Relaxed structures from a DFT study of a Si vacancy near the interface of SiO2 on Si(110)

They can include metastable forms and reference structures, such as a clean host or a free molecule. Learned potentials proposed many of the starting structures, and made any amorphous part.

A periodic cell (H6O73Si151, charge -1, net moment 1 μB), relaxed in r2SCAN:
230
Lattice="10.8886 0 0 0 11.5491 0 -0.1241 0.8352 31.0585" pbc="T T T"
Si 1.487 4.089 0.51
Si 1.489 0.316 0.626
Si 7.918 2.163 0.637
Si 7.95 6.087 0.642
Si 2.839 6.042 0.673
Si 1.41 7.898 0.679
Si 2.707 9.865 0.724
Si 2.888 2.205 0.774
Si 8.056 9.932 0.817
Si 6.615 0.215 0.855
Si 6.66 4.137 0.856
Si 6.676 8.038 0.871
Si 0.014 4.113 2.438
Si -0.002 0.296 2.508
Si 9.485 2.197 2.453
Si 9.501 6.038 2.463
Si 10.869 7.955 2.569
Si 9.525 9.906 2.636
Si 4.041 6.036 2.702
Si 3.976 9.882 2.714
Si 5.33 0.252 2.785
Si 4.031 2.21 2.799
Si 5.385 4.121 2.793
Si 5.364 7.988 2.787
Si 1.274 0.277 4.528
Si 8.166 2.191 4.477
Si 1.266 4.121 4.491
Si 8.171 6.037 4.477
Si 6.795 0.267 4.608
Si 2.62 2.202 4.634
Si 6.814 4.118 4.617
Si 2.636 6.038 4.577
Si 1.279 7.96 4.556
Si 6.805 7.963 4.619
Si 2.621 9.893 4.606
Si 8.161 9.894 4.578
Si 5.41 0.268 6.523
Si 10.834 0.266 6.482
Si 4.038 2.195 6.514
Si 9.474 2.189 6.455
Si 5.414 4.115 6.515
Si 10.83 4.118 6.452
Si 4.035 6.035 6.488
Si 9.476 6.044 6.455
Si 5.406 7.961 6.52
Si 10.836 7.963 6.503
Si 4.036 9.891 6.504
Si 9.479 9.889 6.524
Si 1.323 0.26 8.407
Si 2.682 2.188 8.428
Si 8.113 2.187 8.401
Si 1.314 4.111 8.39
Si 6.752 4.116 8.444
Si 2.682 6.036 8.421
Si 8.113 6.043 8.392
Si 1.324 7.964 8.427
Si 2.692 9.887 8.445
Si 8.109 9.888 8.448
Si 6.746 0.264 8.467
Si 6.744 7.962 8.458
Si 9.479 2.178 10.331
Si 10.838 4.11 10.323
Si 9.487 6.043 10.312
Si 10.846 11.804 10.336
Si 4.031 2.179 10.352
Si 5.389 4.111 10.366
Si 4.022 6.039 10.364
Si -0.034 7.968 10.363
Si 5.396 7.96 10.397
Si 4.037 9.889 10.392
Si 9.481 9.884 10.368
Si 5.403 11.811 10.413
Si 8.134 6.03 12.241
Si 2.66 2.175 12.256
Si 8.115 2.155 12.264
Si 1.297 4.1 12.264
Si 6.778 4.101 12.266
Si 2.651 6.043 12.289
Si 1.3 7.991 12.323
Si 6.777 7.967 12.32
Si 2.695 9.896 12.339
Si 8.125 9.899 12.303
Si 1.301 11.795 12.278
Si 6.732 11.794 12.376
Si 4.098 2.112 14.1
Si 9.447 2.134 14.208
Si -0.051 4.056 14.208
Si 5.399 4.076 14.169
Si 4.09 6.046 14.158
Si 9.508 6.03 14.154
Si 5.401 7.993 14.248
Si 10.828 11.787 14.211
Si 10.799 7.991 14.254
Si 4.081 9.947 14.271
Si 9.38 9.919 14.303
Si 5.532 11.832 14.434
Si 1.507 4.032 16.004
Si 2.716 6.014 16.041
Si 8.074 6.058 16
Si 2.85 2.086 16.064
Si 6.814 4.096 16.053
Si 1.344 11.821 16.112
Si 8.115 2.118 16.163
Si 1.308 7.924 16.167
Si 6.704 7.986 16.225
Si 2.665 9.861 16.188
Si 7.929 10.007 16.237
Si 6.569 11.937 16.91
Si 4.618 1.771 17.624
Si 9.509 5.909 17.812
Si 0.186 4.159 17.874
Si 9.653 2.311 17.957
Si 5.47 3.956 17.972
Si 4.029 5.846 17.973
Si 10.715 7.915 18.017
Si 9.477 9.917 17.989
Si -0.014 11.805 18.045
Si 5.265 7.826 18.147
Si 3.972 9.854 18.16
O 6.806 11.564 18.628
H 4.064 1.271 18.917
O 8.582 5.49 19.124
O 8.686 2.75 19.231
O 0.968 4.322 19.338
O 3.11 5.862 19.342
O 6.382 4.03 19.36
O 0.917 11.613 19.402
O 8.75 10.03 19.487
O 6.054 7.575 19.593
O 3.195 10.284 19.561
Si 7.956 4.113 19.71
Si 7.449 10.889 19.949
Si 1.891 5.31 20.23
Si 0.316 7.925 20.299
Si 1.816 10.665 20.355
O 1.069 6.571 20.814
O 1.117 9.265 20.754
O 6.523 9.826 20.785
H 9.896 7.958 20.975
Si 6.096 8.283 21.036
O 7.837 12.033 21.043
O 8.199 4.173 21.287
O 2.451 4.492 21.496
O 1.993 11.466 21.746
O 4.65 8.311 21.792
O 7.021 7.383 22.048
O 3.119 2.109 22.419
O 4.925 4.048 22.389
Si 7.634 0.882 22.592
Si 3.34 3.705 22.551
Si 8.701 4.644 22.721
O 6.552 2.059 22.774
O 9.162 6.204 22.787
Si 2.08 0.99 22.948
O 9.96 3.768 23.208
O 9.026 1.305 23.288
Si 8.112 7.351 23.257
O 0.693 1.709 23.393
Si 6.068 3.46 23.39
Si 4.482 8.392 23.396
O 7.035 11.18 23.397
O 8.469 8.931 23.473
O 7.362 4.406 23.63
O 3.233 9.319 23.793
Si 10.159 2.296 23.86
O 4.148 6.911 24
O 2.912 4.075 24.082
O 5.854 8.98 24.05
Si 7.256 9.799 24.156
O 2.642 11.801 24.283
H 0.4 9.169 24.521
O 0.784 10.041 24.631
O 5.335 3.302 24.841
O 7.822 6.9 24.818
Si 2.377 10.28 24.773
Si 3.888 3.823 25.358
O 9.984 2.487 25.479
Si 3.611 6.729 25.523
O 2.004 6.991 25.623
O 7.608 10.1 25.704
O 10.283 7.148 25.906
O 9.039 4.885 26.091
O 3.995 5.265 26.101
Si 8.792 6.486 26.052
H 6.574 0.804 26.313
O 3.267 2.699 26.322
O 2.852 10.046 26.313
O 4.365 7.867 26.375
Si 9.424 3.425 26.68
Si 0.803 7.035 26.705
Si 6.744 10.975 26.771
O 5.316 10.281 26.961
Si 4.068 9.295 27.073
O 8.109 2.805 27.408
O 8.121 7.037 27.416
O 1.377 1.29 27.576
O 0.896 5.743 27.647
Si 2.649 2.269 27.737
O 0.987 8.29 27.694
O 10.489 3.565 27.904
O 7.471 10.935 28.215
O 9.863 12.039 28.356
O 2.164 3.609 28.513
O 9.659 9.438 28.497
O 3.74 1.471 28.633
Si 0.778 4.442 28.575
O 3.851 8.914 28.634
O 7.365 4.957 28.71
Si 7.443 3.359 28.779
Si 7.403 6.557 28.778
Si 0.541 12.116 28.754
O 5.921 2.839 28.872
O 5.893 7.146 28.861
Si 0.331 9.176 28.857
O 1.099 10.603 28.922
Si 8.915 10.828 28.883
Si 4.746 7.999 29.635
Si 4.796 2.051 29.71
O 8.297 2.92 30.099
O 0.517 4.842 30.126
O 8.277 6.99 30.086
O 0.675 1.326 30.18
O 0.439 8.511 30.325
O 3.742 7.001 30.428
O 8.822 10.894 30.49
O 5.514 0.886 30.568
H 3.523 10.7 30.639
O 3.99 3.031 30.713
O 5.504 8.995 30.653
H 5.577 5.03 30.782

A periodic cell (H6O73Si151), relaxed in r2SCAN:
230
Lattice="10.8886 0 0 0 11.5491 0 -0.1241 0.8352 31.0585" pbc="T T T"
Si 1.543 4.097 0.548
Si 1.517 0.322 0.627
Si 7.977 6.099 0.624
Si 7.938 2.173 0.671
Si 2.883 6.053 0.695
Si 1.455 7.905 0.691
Si 2.741 9.877 0.733
Si 2.923 2.203 0.793
Si 8.083 9.94 0.81
Si 6.642 0.221 0.869
Si 6.687 4.152 0.864
Si 6.699 8.048 0.856
Si 0.022 0.311 2.511
Si 9.51 2.214 2.488
Si 0.04 4.129 2.452
Si 9.527 6.054 2.456
Si 0.007 7.97 2.569
Si 9.551 9.92 2.632
Si 4.082 6.052 2.721
Si 4.006 9.899 2.725
Si 5.362 0.264 2.801
Si 4.068 2.222 2.815
Si 5.42 4.135 2.806
Si 5.396 8.006 2.784
Si 1.296 0.3 4.532
Si 8.197 2.213 4.524
Si 1.289 4.142 4.501
Si 8.198 6.06 4.476
Si 6.828 0.287 4.619
Si 2.644 2.224 4.641
Si 6.845 4.139 4.632
Si 2.662 6.058 4.584
Si 1.306 7.98 4.556
Si 6.833 7.987 4.618
Si 2.643 9.916 4.611
Si 8.191 9.914 4.577
Si 5.433 0.3 6.522
Si 10.859 0.296 6.491
Si 4.059 2.223 6.521
Si 9.499 2.216 6.52
Si 5.439 4.139 6.524
Si 10.853 4.144 6.462
Si 4.06 6.058 6.494
Si 9.5 6.072 6.454
Si -0.023 7.988 6.502
Si 5.423 7.99 6.515
Si 4.057 9.924 6.508
Si 9.51 9.916 6.52
Si 1.339 0.304 8.42
Si 2.706 2.223 8.438
Si 1.332 4.139 8.396
Si 2.709 6.061 8.428
Si 8.124 6.074 8.384
Si 1.356 7.994 8.424
Si 6.76 7.997 8.449
Si 8.126 9.921 8.43
Si 6.773 0.302 8.459
Si 8.141 2.223 8.497
Si 6.774 4.142 8.456
Si 2.712 9.93 8.45
Si -0.04 0.308 10.347
Si 10.845 4.145 10.322
Si 9.495 6.074 10.298
Si -0.032 7.999 10.334
Si 9.504 9.926 10.338
Si 5.435 0.315 10.395
Si 4.053 2.224 10.368
Si 5.43 4.138 10.385
Si 4.059 6.066 10.364
Si 5.411 8.005 10.388
Si 4.056 9.939 10.396
Si 9.481 2.225 10.493
Si 1.299 4.152 12.248
Si 8.152 6.073 12.229
Si 2.646 2.224 12.253
Si 6.805 4.136 12.305
Si 2.665 6.08 12.261
Si 1.302 8.007 12.28
Si 6.811 8.015 12.289
Si 2.656 9.932 12.306
Si 8.166 9.939 12.27
Si 1.28 11.86 12.288
Si 6.812 11.865 12.32
Si 8.187 2.232 12.569
Si 4.04 2.205 14.127
Si 4.083 6.129 14.137
Si 9.502 6.072 14.146
Si -0.012 4.14 14.211
Si 5.363 4.143 14.155
Si -0.045 8.008 14.222
Si 5.437 8.027 14.202
Si 4.027 9.908 14.225
Si 9.492 9.947 14.215
Si 5.379 11.841 14.174
Si -0.04 11.882 14.259
Si 9.529 2.265 14.728
Si 1.556 4.177 15.951
Si 8.026 5.98 15.966
Si 2.77 6.128 16.048
Si 6.684 0.436 16.085
Si 2.79 2.185 16.094
Si 6.674 4.029 16.054
Si 8.025 10.026 16.056
Si 1.396 11.833 16.107
Si 1.304 7.99 16.163
Si 6.682 8.014 16.202
Si 2.705 9.887 16.178
Si 9.729 2.392 17.463
Si 9.489 5.957 17.745
Si 0.22 4.263 17.788
Si 9.393 9.999 17.918
Si -0.057 11.846 17.945
Si 5.438 4.086 18.047
Si 4.03 5.995 18.009
Si 10.634 7.986 17.952
Si 5.426 11.814 18.045
Si 4.071 2.187 18.081
Si 5.279 7.952 18.17
Si 3.956 9.98 18.183
O 8.497 2.82 18.516
O 8.613 5.505 19.08
H 3.129 2.209 19.24
O 0.937 4.359 19.285
O 3.064 5.928 19.339
O 8.557 10.11 19.34
O 6.412 4.09 19.392
O 0.756 11.7 19.384
O 6.416 11.688 19.355
Si 8.027 4.049 19.5
O 3.004 10.293 19.505
O 6.119 7.671 19.574
Si 1.836 5.352 20.21
Si 0.178 7.937 20.242
Si 1.644 10.696 20.312
Si 7.445 10.831 20.255
O 0.978 6.61 20.749
O 0.901 9.316 20.692
H 9.737 7.924 20.876
O 8.551 3.837 21.013
Si 6.112 8.163 21.105
O 6.697 9.672 21.103
O 8.106 11.871 21.302
O 2.38 4.535 21.482
O 1.869 11.433 21.719
O 4.623 8.219 21.76
O 6.939 7.138 22.06
O 4.853 3.905 22.248
O 2.965 2.089 22.325
Si 3.261 3.665 22.492
Si 8.759 4.477 22.49
O 9.16 6.057 22.576
O 6.494 1.902 22.733
Si 7.652 0.781 22.787
Si 2.004 0.942 22.927
Si 6.024 3.36 23.236
O 9.944 3.679 23.227
Si 8.117 7.15 23.188
O 7.328 4.314 23.252
O 0.619 1.602 23.433
Si 4.45 8.306 23.371
O 8.433 8.746 23.398
O 7.033 11.066 23.543
O 8.921 1.297 23.613
O 3.228 9.271 23.755
Si 10.153 2.26 23.979
O 2.918 4.017 24.045
O 4.094 6.834 23.97
O 5.842 8.839 24.021
Si 7.262 9.61 24.161
O 2.659 11.759 24.22
H 0.401 9.147 24.616
O 0.798 10.02 24.62
O 5.372 3.317 24.731
O 7.896 6.692 24.748
Si 2.394 10.245 24.744
Si 3.923 3.782 25.305
Si 3.607 6.675 25.513
O 10.123 2.498 25.587
O 2.005 6.939 25.627
O 7.644 9.828 25.719
O 10.296 7.127 25.91
O 4.01 5.211 26.07
Si 8.826 6.42 26.05
O 9.096 4.835 26.162
H 6.76 12.186 26.19
O 3.343 2.649 26.29
O 4.374 7.82 26.344
O 2.894 10.019 26.276
Si 0.813 7.01 26.716
Si 6.831 10.827 26.727
Si 9.487 3.393 26.776
O 5.358 10.234 26.924
Si 4.101 9.257 27.04
O 8.105 7.012 27.373
O 8.155 2.763 27.46
O 1.423 1.287 27.571
Si 2.703 2.26 27.713
O 0.884 5.726 27.667
O 1.03 8.275 27.685
O 10.52 3.533 28.018
O 7.528 10.847 28.185
O 9.909 12.012 28.349
O 2.226 3.617 28.469
O 9.719 9.411 28.517
O 3.781 1.47 28.631
Si 0.834 4.431 28.607
O 3.882 8.891 28.606
O 7.413 4.946 28.725
Si 0.588 12.107 28.747
Si 7.479 3.348 28.813
Si 7.425 6.546 28.762
O 5.954 2.845 28.899
O 5.911 7.125 28.858
Si 0.395 9.164 28.859
O 1.155 10.596 28.916
Si 8.963 10.798 28.879
Si 4.772 7.992 29.625
Si 4.823 2.051 29.72
O 8.329 2.92 30.14
O 8.3 7.003 30.066
O 0.717 1.32 30.175
O 0.605 4.843 30.155
O 0.513 8.5 30.326
O 3.769 7.01 30.439
O 8.845 10.899 30.483
O 5.539 0.89 30.586
O 5.533 8.998 30.635
O 4.009 3.029 30.72
H 3.561 10.709 30.651
H 5.594 5.03 30.798

A periodic cell (H6O73Si151, charge +1, net moment 1 μB), relaxed in r2SCAN:
230
Lattice="10.8886 0 0 0 11.5491 0 -0.1241 0.8352 31.0585" pbc="T T T"
Si 1.517 4.098 0.522
Si 1.499 0.32 0.609
Si 7.925 2.162 0.622
Si 7.956 6.084 0.637
Si 2.86 6.05 0.672
Si 1.43 7.902 0.677
Si 2.72 9.87 0.703
Si 6.631 0.211 0.844
Si 2.906 2.204 0.76
Si 6.669 4.136 0.847
Si 8.068 9.927 0.81
Si 6.685 8.038 0.858
Si 9.501 2.204 2.432
Si 0.028 4.119 2.431
Si 9.517 6.044 2.449
Si 0.012 0.302 2.494
Si -0.008 7.962 2.56
Si 9.542 9.913 2.626
Si 4.064 6.045 2.696
Si 3.989 9.888 2.692
Si 5.341 0.255 2.772
Si 4.045 2.212 2.788
Si 5.395 4.123 2.782
Si 5.377 7.996 2.776
Si 8.18 2.202 4.448
Si 1.288 0.288 4.51
Si 1.282 4.133 4.473
Si 8.184 6.047 4.455
Si 1.293 7.97 4.54
Si 6.815 0.276 4.582
Si 2.631 2.211 4.617
Si 6.83 4.127 4.598
Si 2.649 6.049 4.558
Si 6.824 7.975 4.599
Si 2.632 9.902 4.58
Si 8.177 9.904 4.561
Si 9.49 2.206 6.421
Si 10.841 4.134 6.424
Si 9.488 6.059 6.43
Si 5.416 0.282 6.483
Si 10.845 0.282 6.458
Si 4.053 2.211 6.49
Si 5.426 4.132 6.489
Si 4.051 6.051 6.462
Si 5.423 7.973 6.493
Si 10.846 7.977 6.479
Si 4.053 9.903 6.471
Si 9.498 9.905 6.503
Si 1.335 0.281 8.381
Si 6.774 0.284 8.41
Si 2.689 2.211 8.396
Si 8.124 2.215 8.357
Si 1.328 4.137 8.355
Si 6.76 4.141 8.417
Si 2.695 6.058 8.389
Si 8.129 6.059 8.365
Si 1.335 7.981 8.399
Si 6.762 7.981 8.429
Si 2.697 9.904 8.399
Si 8.125 9.903 8.42
Si -0.035 0.278 10.304
Si 5.381 0.288 10.316
Si 4.04 2.219 10.324
Si 9.498 2.209 10.273
Si -0.029 4.135 10.282
Si 5.393 4.151 10.338
Si 4.025 6.078 10.332
Si 9.499 6.066 10.289
Si -0.024 7.989 10.331
Si 4.045 9.9 10.344
Si 9.497 9.902 10.342
Si 5.412 7.982 10.358
Si 2.655 2.195 12.214
Si 8.143 2.227 12.199
Si 6.777 4.146 12.236
Si 1.327 4.156 12.219
Si 8.148 6.065 12.218
Si 6.821 11.823 12.22
Si 2.66 6.093 12.258
Si 1.266 8.02 12.317
Si 6.769 7.984 12.29
Si 2.675 9.914 12.26
Si 8.143 9.891 12.279
Si 1.295 11.815 12.257
Si 5.276 11.798 13.942
Si 4.059 2.209 14.121
Si 9.532 2.222 14.092
Si -0.007 4.144 14.15
Si 9.503 6.085 14.14
Si 5.415 4.128 14.15
Si 4.056 6.063 14.152
Si 5.417 7.965 14.231
Si 10.822 11.819 14.188
Si 10.764 8.064 14.27
Si 4.016 9.856 14.251
Si 9.305 10.003 14.336
Si 8.275 2.295 16.023
Si 1.475 4.068 15.99
Si 6.801 4.125 16.045
Si 8.088 6.081 15.995
Si 2.8 2.108 16.071
Si 2.696 6.043 16.053
Si 1.318 11.829 16.098
Si 1.268 7.951 16.186
Si 6.672 7.99 16.239
Si 2.65 9.873 16.2
Si 7.724 10.117 16.274
Si 5.872 11.425 17.612
Si 4.481 1.897 17.719
Si 9.495 5.918 17.83
Si 9.633 2.311 17.949
Si 0.176 4.168 17.885
Si 5.488 4.002 17.987
Si 4.012 5.859 17.987
Si 10.63 7.965 18.008
Si 9.364 9.975 17.991
Si -0.042 11.803 18.029
Si 4.076 9.897 18.108
Si 5.262 7.807 18.184
H 3.816 1.541 19.01
O 8.561 5.485 19.122
O 6.637 11.551 19.067
O 8.603 2.734 19.162
O 0.996 4.271 19.323
O 3.099 5.844 19.345
O 0.917 11.556 19.341
O 6.362 4.066 19.387
O 8.713 10.038 19.512
O 3.312 10.447 19.475
O 6.087 7.601 19.606
Si 7.945 4.109 19.727
Si 1.881 5.285 20.238
Si 7.483 10.805 20.235
Si 0.344 7.967 20.291
Si 1.906 10.682 20.289
O 1.327 9.212 20.615
O 1.001 6.544 20.73
O 6.626 9.696 21.037
H 9.988 8.119 21.062
Si 6.096 8.165 21.121
O 8.269 4.122 21.28
O 7.982 11.938 21.261
O 2.448 4.512 21.519
O 2.003 11.472 21.683
O 4.616 8.207 21.786
O 6.983 7.207 22.093
O 3.101 2.107 22.386
O 4.93 4.013 22.391
Si 3.34 3.695 22.565
Si 8.728 4.604 22.735
Si 7.657 0.849 22.781
O 6.571 2.033 22.811
O 9.19 6.166 22.789
Si 2.085 0.97 22.921
O 9.971 3.718 23.233
Si 8.106 7.276 23.28
O 0.691 1.663 23.378
Si 6.07 3.442 23.409
Si 4.436 8.326 23.397
O 8.409 8.874 23.438
O 9.014 1.278 23.515
O 6.998 11.161 23.548
O 7.369 4.389 23.611
O 3.191 9.264 23.762
Si 10.203 2.276 23.94
O 4.12 6.851 24.01
O 5.814 8.919 24.025
O 2.918 4.046 24.096
Si 7.217 9.716 24.192
O 2.662 11.756 24.229
O 0.764 10.055 24.596
H 0.332 9.204 24.703
Si 2.361 10.249 24.75
O 7.838 6.852 24.839
O 5.342 3.298 24.857
Si 3.89 3.803 25.381
Si 3.61 6.702 25.548
O 10.112 2.512 25.551
O 2.007 6.972 25.641
O 7.585 9.934 25.75
O 10.294 7.161 25.921
O 9.086 4.877 26.114
O 3.991 5.24 26.13
Si 8.818 6.472 26.077
H 6.696 0.726 26.282
O 3.269 2.673 26.334
O 2.838 10.012 26.286
O 4.376 7.857 26.367
Si 9.466 3.425 26.726
Si 0.811 7.025 26.725
Si 6.763 10.902 26.778
O 5.287 10.306 26.945
Si 4.063 9.288 27.058
O 8.126 2.798 27.4
O 8.137 7.027 27.43
O 1.367 1.286 27.584
O 0.89 5.731 27.661
O 1.012 8.282 27.708
Si 2.644 2.256 27.75
O 10.481 3.562 27.985
O 7.465 10.86 28.236
O 9.852 12.014 28.35
O 2.172 3.602 28.529
O 9.674 9.41 28.505
Si 0.792 4.442 28.605
O 3.857 8.91 28.624
O 3.729 1.454 28.651
O 7.356 4.945 28.711
Si 7.444 3.347 28.764
Si 7.407 6.544 28.78
Si 0.528 12.108 28.755
O 5.927 2.814 28.852
O 5.903 7.146 28.862
Si 0.347 9.166 28.866
O 1.1 10.6 28.937
Si 8.919 10.793 28.885
Si 4.754 8.001 29.625
Si 4.805 2.038 29.703
O 8.297 2.911 30.09
O 8.287 6.975 30.089
O 0.656 1.323 30.183
O 0.543 4.862 30.152
O 0.455 8.499 30.335
O 3.753 7.004 30.426
O 8.843 10.878 30.495
O 5.525 0.877 30.567
H 3.541 10.7 30.623
O 4.017 3.028 30.715
O 5.507 8.997 30.65
H 5.58 5.035 30.78

A periodic cell (H6O73Si151, charge +1, net moment 1 μB), relaxed in r2SCAN:
230
Lattice="10.8886 0 0 0 11.5491 0 -0.1241 0.8352 31.0585" pbc="T T T"
Si 1.562 4.101 0.539
Si 1.536 0.325 0.613
Si 7.997 6.102 0.616
Si 7.957 2.175 0.657
Si 2.903 6.055 0.683
Si 1.476 7.908 0.677
Si 2.761 9.879 0.717
Si 2.943 2.205 0.782
Si 6.719 8.052 0.847
Si 8.103 9.942 0.799
Si 6.661 0.224 0.856
Si 6.707 4.154 0.851
Si 0.06 4.131 2.442
Si 9.548 6.058 2.446
Si 0.043 0.314 2.499
Si 9.53 2.217 2.474
Si 0.028 7.972 2.556
Si 9.572 9.924 2.621
Si 4.102 6.056 2.709
Si 4.024 9.902 2.71
Si 5.381 0.266 2.789
Si 4.087 2.225 2.805
Si 5.439 4.137 2.793
Si 5.416 8.009 2.775
Si 1.316 0.305 4.52
Si 8.216 2.216 4.507
Si 1.309 4.147 4.49
Si 8.219 6.063 4.461
Si 1.326 7.985 4.543
Si 6.848 0.292 4.605
Si 2.664 2.226 4.63
Si 6.866 4.143 4.617
Si 2.682 6.06 4.571
Si 6.853 7.992 4.608
Si 2.663 9.919 4.597
Si 8.212 9.917 4.563
Si 9.519 6.078 6.441
Si -0.01 0.3 6.478
Si 5.453 0.302 6.505
Si 4.08 2.228 6.51
Si 9.519 2.222 6.503
Si -0.017 4.148 6.45
Si 5.46 4.142 6.507
Si 4.079 6.064 6.481
Si -0.004 7.992 6.485
Si 5.443 7.994 6.502
Si 4.076 9.929 6.493
Si 9.53 9.923 6.507
Si 1.358 0.312 8.407
Si 6.793 0.308 8.442
Si 2.725 2.228 8.426
Si 1.35 4.146 8.385
Si 6.795 4.149 8.437
Si 2.726 6.065 8.41
Si 8.144 6.08 8.369
Si 1.374 8.002 8.408
Si 6.777 8.005 8.439
Si 2.73 9.936 8.433
Si 8.149 9.922 8.418
Si 8.159 2.226 8.476
Si -0.016 0.313 10.337
Si -0.023 4.149 10.313
Si 4.073 6.074 10.349
Si 9.515 6.083 10.282
Si -0.006 8.001 10.319
Si 9.527 9.934 10.328
Si 5.45 0.32 10.37
Si 4.068 2.233 10.359
Si 5.447 4.144 10.36
Si 5.424 8.011 10.375
Si 4.068 9.951 10.383
Si 9.499 2.233 10.472
Si 1.306 4.152 12.248
Si 2.683 6.073 12.247
Si 8.172 6.087 12.212
Si 2.668 2.231 12.252
Si 6.824 4.155 12.276
Si 1.332 8.016 12.266
Si 6.824 8.024 12.274
Si 2.669 9.946 12.293
Si 8.186 9.939 12.255
Si 1.286 11.879 12.292
Si 6.831 11.866 12.292
Si 8.191 2.238 12.532
Si 4.061 2.214 14.134
Si 5.391 4.146 14.127
Si 4.097 6.139 14.127
Si 9.528 6.101 14.123
Si 5.394 11.846 14.135
Si -0.013 4.15 14.214
Si -0.007 8.022 14.204
Si 5.45 8.033 14.187
Si 4.037 9.917 14.216
Si 9.514 9.948 14.198
Si -0.044 11.9 14.264
Si 9.49 2.29 14.716
Si 1.564 4.18 15.948
Si 6.679 4.212 16.035
Si 2.782 6.132 16.035
Si 8.074 6.069 15.953
Si 2.806 2.194 16.095
Si 8.069 9.944 16.053
Si 1.401 11.848 16.106
Si 6.652 11.792 16.076
Si 1.324 8.001 16.155
Si 6.667 8.017 16.199
Si 2.718 9.902 16.172
Si 9.719 2.401 17.492
Si 0.226 4.275 17.783
Si 9.511 5.983 17.752
Si 9.414 9.988 17.932
Si -0.052 11.845 17.947
Si 5.473 4.104 18.043
Si 4.033 6.001 17.998
Si 10.68 7.994 17.964
Si 4.117 2.197 18.061
Si 5.443 11.805 18.068
Si 5.281 7.955 18.184
Si 3.954 9.984 18.192
O 8.499 2.832 18.543
O 8.622 5.524 19.07
H 3.197 2.233 19.236
O 0.928 4.359 19.285
O 3.071 5.897 19.32
O 8.57 10.104 19.342
O 6.424 4.121 19.395
O 0.756 11.701 19.383
O 6.448 11.696 19.358
Si 8.04 4.076 19.52
O 2.999 10.299 19.503
O 6.13 7.678 19.575
Si 1.847 5.337 20.212
Si 0.206 7.935 20.259
Si 1.646 10.705 20.324
Si 7.468 10.832 20.269
O 0.908 9.322 20.706
O 1.01 6.607 20.752
H 9.754 7.906 20.864
O 8.569 3.867 21.023
Si 6.125 8.167 21.114
O 6.705 9.678 21.101
O 8.136 11.874 21.303
O 2.401 4.516 21.471
O 1.88 11.45 21.717
O 4.634 8.22 21.757
O 6.962 7.144 22.057
O 4.879 3.914 22.245
O 3.005 2.085 22.327
Si 3.29 3.663 22.494
Si 8.781 4.496 22.508
O 9.183 6.075 22.584
O 6.529 1.919 22.722
Si 7.681 0.793 22.79
Si 2.03 0.951 22.934
Si 6.049 3.37 23.238
O 9.969 3.692 23.228
Si 8.134 7.165 23.195
O 7.349 4.329 23.262
O 0.651 1.625 23.431
Si 4.461 8.312 23.372
O 8.446 8.762 23.395
O 7.052 11.08 23.54
O 8.954 1.304 23.607
O 3.238 9.274 23.75
Si 10.182 2.272 23.981
O 2.94 4.023 24.041
O 4.115 6.838 23.968
O 5.856 8.852 24.008
Si 7.275 9.624 24.161
O 2.678 11.758 24.22
O 0.808 10.032 24.61
O 5.39 3.316 24.728
H 0.393 9.169 24.671
Si 2.405 10.246 24.745
O 7.911 6.707 24.751
Si 3.943 3.786 25.305
Si 3.629 6.679 25.513
O 10.148 2.507 25.587
O 2.027 6.939 25.626
O 7.653 9.838 25.719
O 10.317 7.136 25.904
Si 8.848 6.43 26.048
O 4.034 5.214 26.068
O 9.118 4.843 26.155
H 6.775 12.198 26.196
O 3.358 2.654 26.286
O 4.397 7.826 26.34
O 2.902 10.015 26.274
Si 0.834 7.013 26.712
Si 6.841 10.837 26.728
Si 9.506 3.402 26.771
O 5.365 10.248 26.92
Si 4.115 9.262 27.037
O 8.17 2.771 27.448
O 8.13 7.019 27.373
O 1.437 1.291 27.564
Si 2.717 2.264 27.709
O 0.899 5.732 27.665
O 1.05 8.281 27.679
O 10.533 3.538 28.019
O 7.538 10.849 28.188
O 9.922 12.015 28.341
O 2.241 3.62 28.468
O 9.734 9.413 28.51
O 3.794 1.473 28.628
Si 0.85 4.435 28.602
O 3.898 8.894 28.603
O 7.432 4.95 28.724
Si 0.601 12.111 28.738
Si 7.497 3.352 28.802
Si 7.446 6.551 28.757
O 5.972 2.847 28.891
O 5.933 7.131 28.854
Si 0.41 9.168 28.851
O 1.169 10.6 28.915
Si 8.978 10.8 28.87
Si 4.791 7.995 29.618
Si 4.841 2.054 29.71
O 8.347 2.921 30.13
O 8.322 7.007 30.063
O 0.729 1.325 30.168
O 0.62 4.847 30.152
O 0.529 8.501 30.319
O 3.791 7.008 30.432
O 8.867 10.901 30.478
O 5.556 0.892 30.578
O 5.547 8.999 30.634
H 3.585 10.714 30.638
O 4.034 3.032 30.717
H 5.611 5.032 30.789
